Relaxed surfaces of TiNb2NiCo2Si3 (P21/c)

Miller indices refer to the conventional cell with roughly a = 10.9 Å, b = 7.0 Å, c = 6.2 Å, beta = 90.0°. A slab's termination, or an adsorbate's site, needn't be the most stable one. Unless it was free, the lattice is the bulk crystal's, which may come from another functional.

A (100) slab (8 Co, 8 Nb, 4 Ni, 12 Si and 4 Ti atoms), relaxed in r2SCAN:
36
Lattice="6.19 0 0 0 6.9901 0 0 0 23.8763" pbc="T T F"
Si 4.771 4.243 7.274
Si 1.676 6.242 7.274
Ni 0.849 3.966 7.479
Ni 3.944 6.519 7.479
Ti 0.114 1.336 7.568
Ti 3.209 2.159 7.568
Co 2.211 0.506 9.197
Si 4.495 0.774 9.235
Si 1.4 2.721 9.235
Co 5.306 2.989 9.197
Nb 3.002 4.781 9.168
Nb 6.097 5.704 9.168
Nb 0.122 1.257 11.041
Nb 3.217 2.238 11.041
Co 0.851 3.944 11.025
Si 4.8 4.313 11.009
Si 1.705 6.172 11.009
Co 3.946 6.541 11.025
Nb 2.966 4.752 12.835
Nb 6.061 5.733 12.835
Co 2.237 0.449 12.851
Si 4.478 0.818 12.867
Si 1.383 2.677 12.867
Co 5.332 3.046 12.851
Si 4.783 4.269 14.641
Si 1.688 6.216 14.641
Nb 0.086 1.286 14.708
Nb 3.181 2.209 14.708
Co 0.876 4.001 14.68
Co 3.971 6.484 14.68
Ti 2.973 4.831 16.308
Ti 6.068 5.654 16.308
Ni 2.239 0.471 16.397
Ni 5.334 3.024 16.397
Si 4.506 0.748 16.602
Si 1.411 2.747 16.602

A (110) slab (16 Co, 16 Nb, 8 Ni, 24 Si and 8 Ti atoms), relaxed in r2SCAN:
72
Lattice="6.19 0 0 -0.0073 12.9594 0 0 0 25.4203" pbc="T T F"
Si 1.61 1.845 7.437
Si 1.444 8.33 7.477
Nb 0.012 6.166 7.656
Ti 3.112 12.751 7.662
Si 4.462 4.273 7.814
Co 2.17 4.001 7.935
Ni 0.875 10.507 7.872
Si 4.784 10.797 7.874
Co 3.824 2.068 8.01
Co 5.404 8.571 8.001
Ti 6.089 0.061 8.267
Nb 3.185 6.515 8.252
Nb 0.085 2.977 9.238
Nb 2.992 9.424 9.281
Si 1.696 11.767 9.599
Ni 2.178 1.028 9.659
Si 1.369 5.294 9.65
Co 0.866 7.505 9.659
Co 5.307 5.439 9.901
Si 4.795 7.661 9.936
Ni 3.987 11.947 9.931
Si 4.501 1.199 9.957
Nb 3.235 3.552 10.155
Nb 6.049 9.993 10.192
Nb 2.983 6.42 11.315
Ti 0.11 12.876 11.328
Si 1.402 2.218 11.518
Si 1.721 8.713 11.531
Co 0.842 4.398 11.618
Co 2.247 10.908 11.599
Ni 5.297 2.42 11.848
Co 3.976 8.901 11.822
Si 4.777 4.639 11.989
Si 4.502 11.13 11.984
Ti 3.221 0.438 12.137
Nb 6.065 6.935 12.128
Ti 2.969 3.332 13.283
Nb 0.118 9.795 13.292
Si 1.681 5.6 13.436
Si 1.406 12.09 13.432
Ni 0.893 1.35 13.572
Co 2.207 7.829 13.598
Co 3.936 5.822 13.821
Co 5.341 12.332 13.803
Si 4.788 1.552 13.902
Si 4.462 8.016 13.889
Ti 6.073 3.853 14.092
Nb 3.2 10.309 14.105
Nb 0.134 6.737 15.228
Nb 2.955 0.218 15.266
Si 1.689 2.571 15.463
Ni 2.196 4.783 15.49
Si 1.388 9.068 15.484
Co 0.875 11.291 15.52
Ni 4.012 2.742 15.761
Si 4.486 4.963 15.821
Co 5.317 9.225 15.761
Si 4.813 11.436 15.77
Nb 3.191 7.306 16.139
Nb 6.105 0.794 16.183
Ti 0.101 3.71 17.153
Nb 2.998 10.214 17.168
Co 2.366 1.702 17.411
Co 0.779 8.158 17.42
Si 1.399 5.933 17.546
Ni 5.307 6.223 17.549
Co 4.013 12.728 17.485
Si 1.721 12.456 17.606
Ti 3.071 3.979 17.758
Nb 6.17 10.564 17.764
Si 4.739 8.4 17.943
Si 4.58 1.925 17.983

A (011) slab (24 Co, 24 Nb, 12 Ni, 36 Si and 12 Ti atoms), relaxed in r2SCAN:
108
Lattice="9.3369 0 0 -0.0048 10.9125 0 0 0 27.2759" pbc="T T F"
Si 2.498 8.149 7.323
Si 2.434 0.935 7.396
Si 2.494 4.536 7.382
Nb 0.522 2.749 7.607
Nb 0.533 6.337 7.63
Ti 0.551 9.969 7.667
Ti 5.115 0.967 7.765
Nb 5.181 4.519 7.759
Nb 5.148 8.145 7.752
Co 6.859 2.702 8.214
Si 8.089 4.537 8.175
Co 6.86 6.376 8.18
Ni 6.919 10.012 8.226
Si 8.18 0.909 8.285
Si 8.151 8.181 8.287
Co 2.963 6.365 8.634
Ni 2.98 10.001 8.611
Co 2.969 2.722 8.654
Co 1.179 4.534 9.332
Co 1.139 8.199 9.282
Ni 1.146 0.917 9.402
Si 5.106 2.709 9.582
Si 5.132 6.359 9.565
Si 5.127 10.015 9.553
Ni 6.456 0.91 10.006
Co 6.465 4.536 9.976
Co 6.468 8.179 9.984
Nb 8.476 2.779 10.343
Nb 8.449 6.342 10.337
Ti 8.438 9.959 10.353
Ti 3.622 0.904 10.59
Si 1.756 2.724 10.617
Nb 3.636 4.552 10.594
Si 1.73 6.375 10.566
Nb 3.629 8.188 10.582
Si 1.708 10.002 10.596
Si 7.629 0.917 12.022
Si 7.593 8.18 12.025
Nb 5.705 2.745 12.098
Si 7.613 4.545 12.067
Nb 5.697 6.356 12.092
Ti 5.706 9.981 12.088
Nb 0.866 4.555 12.24
Nb 0.851 8.174 12.233
Ti 0.867 0.931 12.252
Co 2.837 2.718 12.7
Co 2.848 6.375 12.691
Ni 2.872 10.007 12.698
Si 4.176 0.91 13.127
Si 4.135 4.543 13.142
Si 4.173 8.187 13.142
Co 8.195 2.719 13.292
Co 8.194 6.373 13.27
Ni 8.178 10.009 13.252
Ni 6.388 0.906 14.024
Co 6.372 4.541 14.006
Co 6.37 8.196 13.984
Si 1.055 2.728 14.134
Si 1.094 6.371 14.134
Si 1.052 10.005 14.149
Ni 2.356 0.908 14.578
Co 2.38 4.54 14.585
Co 2.392 8.197 14.576
Nb 4.377 2.741 15.043
Nb 4.362 6.36 15.036
Ti 4.361 9.984 15.023
Ti 8.86 0.933 15.187
Nb 8.868 4.559 15.184
Si 6.952 6.369 15.209
Nb 8.86 8.169 15.178
Si 6.972 2.735 15.251
Si 6.936 9.998 15.254
Si 3.52 0.913 16.68
Nb 1.599 2.726 16.694
Si 3.499 4.54 16.71
Nb 1.593 6.362 16.682
Si 3.472 8.191 16.659
Ti 1.606 10.011 16.686
Ti 6.127 0.955 16.923
Nb 6.116 4.573 16.939
Nb 6.089 8.135 16.933
Co 8.098 2.736 17.292
Co 8.1 6.379 17.3
Ni 8.109 10.005 17.269
Si 0.102 0.9 17.723
Si 0.097 4.556 17.711
Si 0.122 8.206 17.693
Co 4.05 6.38 17.944
Ni 4.083 9.998 17.874
Co 4.09 2.715 17.993
Co 2.265 4.55 18.642
Co 2.26 8.193 18.622
Ni 2.248 0.914 18.665
Si 6.414 2.734 18.989
Si 6.385 10.006 18.99
Ni 7.646 0.903 19.05
Co 7.705 4.539 19.096
Si 6.476 6.378 19.101
Co 7.706 8.213 19.062
Nb 0.08 2.77 19.524
Nb 0.047 6.396 19.517
Ti 0.113 9.948 19.511
Ti 4.677 0.946 19.609
Nb 4.695 4.578 19.646
Nb 4.707 8.166 19.669
Si 2.735 6.378 19.894
Si 2.795 9.98 19.88
Si 2.73 2.766 19.953

A (201) slab (24 Co, 24 Nb, 12 Ni, 36 Si and 12 Ti atoms), relaxed in r2SCAN:
108
Lattice="6.9901 0 0 0 16.4975 0 0 0 27.5518" pbc="T T F"
Si 2.705 14.766 7.466
Ti 2.222 12.321 7.625
Ni 6.506 11.698 8.057
Nb 1.333 0.37 8.193
Si 0.81 2.902 8.165
Co 0.563 14.101 8.2
Si 4.332 10.943 8.327
Nb 4.76 13.561 8.633
Co 3.921 16.319 8.658
Nb 2.149 5.039 8.848
Co 2.997 2.292 8.866
Si 2.624 7.542 8.88
Si 6.141 15.725 8.913
Nb 5.665 1.758 9.295
Co 6.562 4.502 9.334
Ni 0.467 6.988 9.531
Ti 1.293 9.794 9.51
Si 4.345 3.954 9.604
Si 0.814 12.344 9.67
Ni 3.876 9.203 9.842
Ti 4.81 6.443 9.96
Co 3.018 11.695 10.081
Nb 2.229 14.524 10.11
Si 2.699 0.604 10.34
Si 6.141 8.639 10.322
Nb 5.679 11.163 10.622
Co 6.518 13.985 10.582
Nb 1.28 2.746 10.8
Co 0.432 16.464 10.794
Si 0.825 5.302 11.031
Si 4.286 13.317 11.151
Co 3.979 2.234 11.291
Nb 4.802 15.887 11.28
Ni 3.094 4.688 11.473
Ti 2.23 7.497 11.508
Si 2.681 10.032 11.635
Si 6.17 1.565 11.828
Ti 5.694 4.1 11.924
Ni 6.553 6.921 11.983
Co 0.464 9.385 12.153
Nb 1.274 12.218 12.183
Si 0.8 14.781 12.306
Si 4.311 6.301 12.491
Co 3.944 11.628 12.629
Nb 4.775 8.859 12.655
Nb 2.238 0.415 12.848
Co 3.057 14.143 12.871
Si 2.67 2.979 13.023
Si 6.203 10.998 13.183
Nb 5.725 13.571 13.345
Co 6.539 16.377 13.332
Ni 0.422 2.378 13.545
Ti 1.269 5.164 13.547
Si 0.846 7.711 13.69
Si 4.341 15.75 13.862
Ti 4.764 1.799 14.005
Ni 3.917 4.586 14.007
Co 3.044 7.084 14.22
Nb 2.23 9.89 14.207
Si 2.708 12.463 14.369
Si 6.165 3.984 14.529
Nb 5.733 6.549 14.704
Co 6.553 9.318 14.681
Co 0.449 11.833 14.922
Nb 1.28 14.602 14.897
Si 0.816 0.662 15.061
Si 4.295 8.68 15.246
Nb 4.769 11.243 15.369
Co 3.959 14.076 15.399
Ni 3.058 0.042 15.569
Ti 2.199 2.864 15.628
Si 2.675 5.399 15.723
Si 6.176 13.429 15.917
Ti 5.726 15.964 16.044
Ni 6.589 2.276 16.079
Co 0.484 4.73 16.261
Nb 1.307 7.574 16.272
Si 0.791 10.144 16.4
Si 4.32 1.661 16.521
Nb 4.775 4.218 16.752
Co 3.927 6.997 16.758
Nb 2.184 12.298 16.93
Co 3.022 9.476 16.97
Si 6.194 6.36 17.211
Si 2.646 14.823 17.23
Nb 5.724 8.937 17.442
Co 6.513 11.766 17.47
Ti 1.315 0.52 17.592
Ni 0.381 14.258 17.71
Si 0.85 3.01 17.948
Si 4.309 11.117 17.882
Ti 4.788 13.667 18.042
Ni 3.962 16.473 18.021
Co 3.067 2.461 18.218
Nb 2.17 5.205 18.257
Si 2.646 7.736 18.639
Nb 5.644 1.925 18.704
Co 6.492 4.671 18.685
Si 6.119 15.919 18.672
Co 0.426 7.142 18.894
Nb 1.265 9.9 18.919
Si 0.837 12.518 19.225
Si 4.305 4.061 19.387
Nb 4.828 6.594 19.359
Co 4.058 9.36 19.351
Ni 3.011 11.763 19.495
Ti 5.717 11.14 19.927
Si 6.2 8.695 20.086

A (20-1) slab (24 Co, 24 Nb, 12 Ni, 36 Si and 12 Ti atoms), relaxed in r2SCAN:
108
Lattice="6.9901 0 0 0 16.5084 0 0 0 27.9048" pbc="T T F"
Si 2.653 12.213 7.392
Si 0.819 7.532 7.988
Nb 1.333 10.051 8.023
Ni 0.537 12.779 8.073
Co 3.925 10.672 8.506
Ti 4.704 13.288 8.562
Si 2.658 2.881 8.685
Nb 2.168 5.397 8.718
Co 3.008 8.181 8.704
Si 6.128 11.204 8.757
Nb 5.693 8.694 9.142
Co 6.589 5.947 9.173
Si 0.838 14.718 9.31
Ti 1.342 0.719 9.393
Co 0.521 3.47 9.413
Si 4.352 6.516 9.445
Ni 3.9 1.31 9.816
Nb 4.807 4.002 9.795
Nb 2.233 12.486 9.965
Ni 3.077 15.306 9.969
Si 6.147 1.798 10.131
Si 2.703 9.888 10.176
Co 6.485 13.083 10.34
Ti 5.683 15.802 10.503
Nb 1.269 7.746 10.623
Co 0.445 10.543 10.603
Si 0.828 5.179 10.877
Si 4.301 13.691 10.999
Co 3.965 8.257 11.123
Nb 4.806 11.114 11.118
Ti 2.21 3.025 11.283
Co 3.044 5.805 11.317
Si 2.715 0.457 11.518
Si 6.193 8.933 11.665
Ni 6.55 3.554 11.823
Nb 5.692 6.364 11.791
Ni 0.432 1.082 11.988
Nb 1.274 14.775 11.971
Si 0.771 12.225 12.105
Si 4.301 4.184 12.324
Ti 4.816 1.622 12.519
Co 3.979 15.36 12.504
Nb 2.223 10.071 12.681
Co 3.051 12.859 12.693
Si 2.651 7.498 12.834
Si 6.191 15.979 13.022
Co 6.541 10.622 13.152
Nb 5.731 13.417 13.208
Ti 1.269 5.35 13.364
Co 0.447 8.124 13.39
Si 0.827 2.786 13.536
Si 4.313 11.255 13.712
Nb 4.75 8.687 13.847
Ni 3.911 5.907 13.854
Nb 2.24 0.603 14.058
Ni 3.079 3.382 14.051
Si 2.677 14.543 14.193
Si 6.163 6.503 14.369
Co 6.543 1.165 14.515
Ti 5.721 3.94 14.541
Nb 1.259 12.381 14.697
Co 0.449 15.176 14.753
Si 0.799 9.819 14.883
Si 4.34 1.791 15.071
Co 3.939 12.939 15.211
Nb 4.767 15.727 15.224
Ti 2.174 7.667 15.386
Co 3.011 10.438 15.401
Si 2.689 5.105 15.581
Si 6.219 13.572 15.8
Ni 6.558 8.208 15.916
Nb 5.716 11.023 15.934
Nb 1.299 2.925 16.114
Ni 0.44 5.735 16.082
Si 0.797 0.357 16.24
Si 4.275 8.833 16.387
Co 3.946 3.485 16.588
Ti 4.78 6.264 16.622
Co 3.025 1.033 16.782
Nb 2.184 14.683 16.787
Si 2.689 12.107 16.906
Si 6.162 4.11 17.027
Nb 5.721 1.543 17.282
Co 6.546 15.254 17.302
Ti 1.307 9.995 17.402
Co 0.505 12.715 17.565
Si 4.287 15.91 17.728
Si 0.843 7.491 17.774
Ni 3.913 10.492 17.936
Nb 4.757 13.311 17.94
Nb 2.183 5.288 18.11
Ni 3.09 7.979 18.089
Si 2.638 2.774 18.46
Co 6.469 5.819 18.491
Ti 5.648 8.571 18.512
Si 6.152 11.079 18.595
Co 0.401 3.342 18.732
Nb 1.297 0.596 18.763
Si 0.862 14.593 19.148
Co 3.983 1.109 19.2
Nb 4.822 3.892 19.187
Si 4.333 6.409 19.22
Ti 2.286 12.51 19.343
Co 3.066 15.126 19.399
Ni 6.453 13.019 19.832
Si 6.171 1.758 19.917
Nb 5.657 15.746 19.882
Si 4.337 13.584 20.513

A (111) slab (24 Co, 24 Nb, 12 Ni, 36 Si and 12 Ti atoms), relaxed in r2SCAN with the first 44 atoms held:
108
Lattice="9.3369 0 0 4.0989 11.8536 0 0 0 28.3407" pbc="T T F"
Nb 9.798 7.366 11.656
Si 5.825 11.293 11.739
Ni 6.452 1.374 11.831
Si 8.237 5.286 11.919
Si 5.153 3.221 12.129
Co 6.959 7.144 12.236
Si 11.683 9.071 12.327
Ti 3.638 1.15 12.418
Nb 4.957 8.965 12.53
Co 10.48 4.94 12.71
Co 2.956 6.913 12.779
Nb 8.479 2.889 12.959
Ti 9.798 10.704 13.071
Si 1.753 2.783 13.162
Co 6.477 4.71 13.253
Si 8.283 8.632 13.36
Si 5.198 6.568 13.57
Ni 6.983 10.48 13.658
Si 7.611 0.56 13.75
Nb 3.638 4.487 13.833
Ti 0.869 0.493 13.967
Co 10.48 8.316 14.13
Ni 12.284 10.261 14.174
Nb 8.463 6.214 14.374
Nb 5.696 2.237 14.496
Si 11.064 6.154 14.546
Co 6.488 8.082 14.682
Si 4.175 0.134 14.755
Si 5.157 9.91 15
Co 2.844 1.962 15.074
Si 7.605 3.89 15.209
Nb 3.636 7.807 15.259
Nb 10.206 3.83 15.382
Co 8.189 1.728 15.625
Ni 10.484 11.637 15.582
Ti 8.463 9.551 15.788
Nb 5.694 5.557 15.922
Si 11.058 9.484 16.005
Ni 6.448 11.418 16.097
Si 4.134 3.476 16.185
Si 1.05 1.412 16.395
Co 2.855 5.334 16.503
Si 7.579 7.261 16.593
Ti 12.97 11.194 16.684
Si 3.022 6.944 7.636
Nb 4.711 9.003 7.75
Si 6.661 10.828 7.987
Co 11.157 8.769 8.1
Nb 9.291 10.65 8.381
Co 5.194 6.724 8.492
Co 7.065 8.677 8.618
Nb 3.344 4.711 8.841
Si 12.214 10.53 8.844
Si 5.913 4.56 8.853
Ti 0.552 0.506 9.014
Co 10.623 6.396 9.079
Si 9.267 8.213 9.106
Si 2.441 2.381 9.431
Ni 6.948 0.381 9.551
Nb 7.718 6.285 9.625
Ti 5.049 2.315 9.75
Co 5.209 10.14 9.82
Ni 2.966 0.208 9.895
Nb 3.186 8.042 10.119
Nb 9.851 4.069 10.231
Si 5.81 7.936 10.299
Si 8.247 1.999 10.365
Co 10.549 9.8 10.408
Si 9.23 11.715 10.736
Co 6.957 3.8 10.8
Nb 7.762 9.586 10.946
Si 2.385 5.686 10.992
Nb 4.969 5.625 11.126
Ni 1.161 1.596 11.31
Co 2.953 3.525 11.375
Ti 12.549 11.343 11.479
Nb 10.208 7.137 16.835
Co 6.371 3.16 16.971
Co 8.171 5.099 17.083
Nb 4.38 1.079 17.221
Si 6.977 0.996 17.382
Ti 5.693 8.952 17.364
Co 2.367 2.855 17.525
Si 4.221 6.853 17.57
Ni 12.252 8.737 17.91
Si 10.517 4.68 18.043
Si 7.639 10.622 18.022
Nb 8.802 2.672 18.092
Ti 10.236 10.515 18.202
Co 6.366 6.527 18.43
Ni 8.23 8.471 18.391
Nb 4.223 4.43 18.597
Nb 1.604 0.417 18.702
Co 2.474 6.338 18.824
Si 6.857 4.36 18.904
Co 8.125 0.315 19.235
Si 4.193 10.274 19.174
Nb 8.824 6.126 19.358
Nb 6.004 2.01 19.504
Si 3.417 2.124 19.492
Si 10.545 8.011 19.51
Ni 6.37 9.884 19.748
Co 8.259 11.813 19.837
Ti 4.261 7.785 19.877
Ni 11.593 9.831 20.149
Si 6.92 7.726 20.275
Ti 8.762 9.589 20.559
Si 10.414 11.627 20.629

A (11-1) slab (24 Co, 24 Nb, 12 Ni, 36 Si and 12 Ti atoms), relaxed in r2SCAN with the first 44 atoms held:
108
Lattice="9.3369 0 0 -4.1086 11.8579 0 0 0 28.3115" pbc="T T F"
Si 6.986 4.046 11.734
Nb 1.59 7.959 11.655
Ni 2.349 2.11 11.823
Si 0.075 10.064 11.927
Si 1.058 0.273 12.146
Co -1.248 8.221 12.218
Ti -0.466 2.377 12.392
Si 3.501 6.288 12.358
Nb 6.103 6.371 12.521
Co 2.272 10.399 12.689
Co 4.086 8.452 12.76
Ti 4.364 0.591 12.952
Nb 1.592 4.627 13.053
Si 6.959 0.7 13.151
Co -1.72 10.633 13.24
Si 0.03 6.703 13.334
Si -3.009 8.781 13.559
Si 3.507 2.926 13.742
Co -1.259 4.851 13.652
Nb 4.765 10.857 13.839
Ti 6.102 3.035 13.94
Co 2.272 7.032 14.132
Co 4.086 5.086 14.204
Nb 0.255 9.114 14.371
Ti 1.596 1.249 14.5
Si 2.856 9.196 14.534
Si 0.071 3.353 14.746
Co -1.731 7.263 14.675
Si 6.283 5.42 14.966
Ni 8.118 1.517 15.07
Nb 4.767 7.526 15.238
Si -0.628 11.438 15.159
Nb 1.983 11.511 15.376
Ni 4.081 1.736 15.585
Ni 2.281 3.704 15.573
Nb 0.271 5.787 15.781
Nb -2.513 9.772 15.919
Si 2.882 5.86 15.999
Ni 7.582 3.923 16.088
Si 0.08 0.019 16.192
Si 6.291 2.086 16.411
Co 3.985 10.035 16.483
Si -0.602 8.101 16.623
Ti 4.767 4.19 16.657
Si 4.162 8.42 7.642
Nb 5.825 6.341 7.768
Si -1.554 4.506 8.018
Co 2.964 6.61 8.117
Nb 1.105 4.644 8.386
Co 6.308 8.651 8.506
Co -1.147 6.688 8.607
Si 3.955 4.762 8.697
Ti 4.453 10.628 8.829
Si -2.315 10.803 8.87
Nb 5.771 2.961 8.96
Si 1.065 7.117 9.103
Co 2.407 8.979 9.066
Si 7.689 1.138 9.401
Co 2.784 3.114 9.514
Nb -0.49 9.047 9.607
Ti 0.958 1.239 9.721
Co 6.376 5.221 9.841
Co 8.19 3.295 9.914
Nb 4.315 7.271 10.115
Ti 1.652 11.284 10.244
Si 4.125 1.499 10.331
Si -2.403 7.416 10.292
Co 2.349 5.518 10.4
Si 1.007 3.622 10.731
Ni -1.211 11.544 10.817
Nb -0.44 5.761 10.933
Si 3.499 9.649 10.945
Nb -3.244 9.715 11.134
Ni 6.392 1.889 11.295
Ni 4.09 11.811 11.338
Nb 4.361 4.002 11.457
Nb 2.025 8.188 16.834
Co 2.277 0.313 16.95
Co -0.032 10.266 17.062
Ti 0.267 2.399 17.207
Nb 6.816 6.402 17.344
Si 2.837 2.485 17.37
Co 7.618 0.63 17.505
Si 5.315 8.506 17.558
Co 4.025 6.609 17.908
Si -0.572 4.72 18.005
Si 2.306 10.674 18.025
Nb 4.688 0.802 18.075
Ti 2.029 4.898 18.173
Co -1.835 8.834 18.425
Co 0.03 6.896 18.48
Nb 5.366 10.924 18.591
Ti 6.862 3.06 18.682
Co 3.597 9.026 18.835
Si -1.345 10.997 18.901
Ni 4.024 3.188 19.215
Si 5.342 5.038 19.156
Nb 0.607 9.194 19.331
Si 8.657 1.348 19.441
Nb 1.885 1.485 19.498
Si 2.374 7.331 19.496
Ni -1.82 5.456 19.731
Ni 0.01 3.495 19.795
Nb 5.337 7.517 19.9
Ni 3.415 5.52 20.158
Si -1.366 7.641 20.312
Ti 0.556 5.837 20.506
Si 2.186 3.739 20.607

A (101) slab (16 Co, 16 Nb, 8 Ni, 24 Si and 8 Ti atoms), relaxed in r2SCAN:
72
Lattice="6.9901 0 0 0 12.5423 0 0 0 25.3403" pbc="T T F"
Nb 1.442 0.501 7.518
Si 2.712 10.841 7.548
Ni 3.002 2.472 7.57
Si 3.992 4.441 7.872
Co 3.941 0.199 8.168
Ti 5.439 2.247 8.181
Nb 2.187 8.498 8.427
Co 0.526 10.548 8.414
Si 0.85 6.263 8.504
Si 6.168 12.366 8.549
Co 6.591 8.123 9.039
Nb 4.86 10.177 9.021
Ti 1.357 3.822 9.181
Co 3.022 5.851 9.263
Si 2.655 1.54 9.518
Si 4.362 7.675 9.509
Nb 5.71 5.454 9.746
Ni 3.917 3.376 9.965
Ni 0.402 1.139 10.078
Nb 2.239 11.607 10.103
Si 0.808 9.455 10.359
Si 6.212 3.019 10.503
Ti 4.814 0.719 10.736
Co 6.521 11.305 10.726
Nb 1.297 6.994 11.035
Co 3.086 8.989 11.025
Si 2.647 4.749 11.239
Si 4.324 10.84 11.471
Co 3.954 6.591 11.6
Nb 5.709 8.607 11.644
Ti 2.231 2.27 11.921
Co 0.458 4.317 11.892
Si 0.843 0.034 12.118
Si 6.197 6.149 12.302
Ni 6.581 1.883 12.508
Nb 4.776 3.979 12.551
Nb 1.28 10.089 12.789
Ni 3.086 12.185 12.832
Si 2.702 7.919 13.038
Si 4.338 1.492 13.222
Co 3.953 9.751 13.448
Ti 5.726 11.798 13.419
Nb 2.214 5.461 13.697
Co 0.459 7.477 13.741
Si 0.829 3.228 13.869
Si 6.142 9.319 14.101
Co 6.581 5.079 14.315
Nb 4.792 7.074 14.306
Ti 1.319 0.806 14.605
Co 3.026 2.763 14.614
Si 2.717 11.049 14.837
Si 4.303 4.613 14.981
Nb 5.734 2.461 15.237
Ni 3.897 0.387 15.263
Ni 0.422 10.692 15.375
Nb 2.215 8.614 15.594
Si 0.867 6.393 15.832
Si 6.15 12.528 15.822
Co 6.517 8.217 16.077
Ti 4.852 10.246 16.159
Nb 1.365 3.891 16.319
Co 3.096 5.945 16.301
Si 2.673 1.702 16.792
Si 4.345 7.805 16.836
Co 4.021 3.52 16.926
Nb 5.682 5.57 16.913
Co 0.446 1.327 17.172
Ti 1.944 11.821 17.159
Si 0.497 9.627 17.469
Nb 4.937 1.025 17.822
Si 6.207 3.227 17.792
Ni 6.497 11.596 17.77

A (10-1) slab (16 Co, 16 Nb, 8 Ni, 24 Si and 8 Ti atoms), relaxed in r2SCAN:
72
Lattice="6.9901 0 0 0 12.5495 0 0 0 25.3043" pbc="T T F"
Nb 1.386 7.196 7.513
Co 3.037 5.334 7.561
Si 2.663 9.475 7.597
Si 3.975 3.325 7.801
Nb 5.538 5.464 8.132
Co 3.906 7.608 8.158
Ni 0.484 9.806 8.422
Ti 2.209 11.834 8.449
Si 0.908 1.532 8.509
Si 6.138 7.969 8.565
Ti 4.812 10.131 9.027
Nb 1.346 4.038 9.074
Ni 6.623 12.282 9.074
Co 3.051 1.916 9.238
Si 4.379 0.09 9.492
Si 2.677 6.265 9.49
Nb 5.722 2.353 9.691
Co 3.949 4.405 9.853
Co 0.446 6.687 10.069
Nb 2.245 8.736 10.133
Si 0.816 10.915 10.382
Si 6.246 4.799 10.502
Co 6.51 9.069 10.71
Nb 4.811 7.046 10.756
Ti 1.302 0.823 11.031
Ni 3.098 11.366 11.031
Si 2.631 3.049 11.168
Si 4.326 9.513 11.471
Ni 3.925 1.208 11.605
Ti 5.703 11.7 11.671
Co 0.451 3.462 11.856
Nb 2.231 5.537 11.872
Si 0.808 7.755 12.07
Si 6.17 1.624 12.238
Nb 4.755 3.853 12.48
Co 6.55 5.9 12.481
Co 3.054 8.178 12.824
Nb 1.26 10.224 12.825
Si 2.675 12.454 13.067
Si 4.303 6.323 13.234
Nb 5.726 8.541 13.433
Co 3.946 10.616 13.448
Ti 2.208 2.378 13.633
Ni 0.43 0.32 13.699
Si 0.831 4.565 13.833
Si 6.126 11.029 14.136
Ti 4.797 0.706 14.273
Ni 6.593 2.712 14.273
Nb 1.316 7.032 14.548
Co 3.015 5.009 14.594
Si 2.751 9.279 14.803
Si 4.311 3.163 14.922
Nb 5.74 5.342 15.171
Co 3.941 7.391 15.235
Co 0.454 9.673 15.451
Nb 2.227 11.725 15.614
Si 0.884 1.438 15.812
Si 6.172 7.813 15.814
Co 6.546 12.162 16.067
Ni 3.128 1.796 16.231
Nb 4.841 10.04 16.231
Ti 1.317 3.947 16.277
Si 2.643 6.109 16.739
Si 4.403 12.546 16.796
Ti 5.704 2.244 16.856
Ni 3.979 4.272 16.882
Co 0.411 6.47 17.147
Nb 2.043 8.614 17.172
Si 0.48 10.753 17.504
Si 6.158 4.603 17.708
Co 6.532 8.744 17.743
Nb 4.881 6.882 17.791
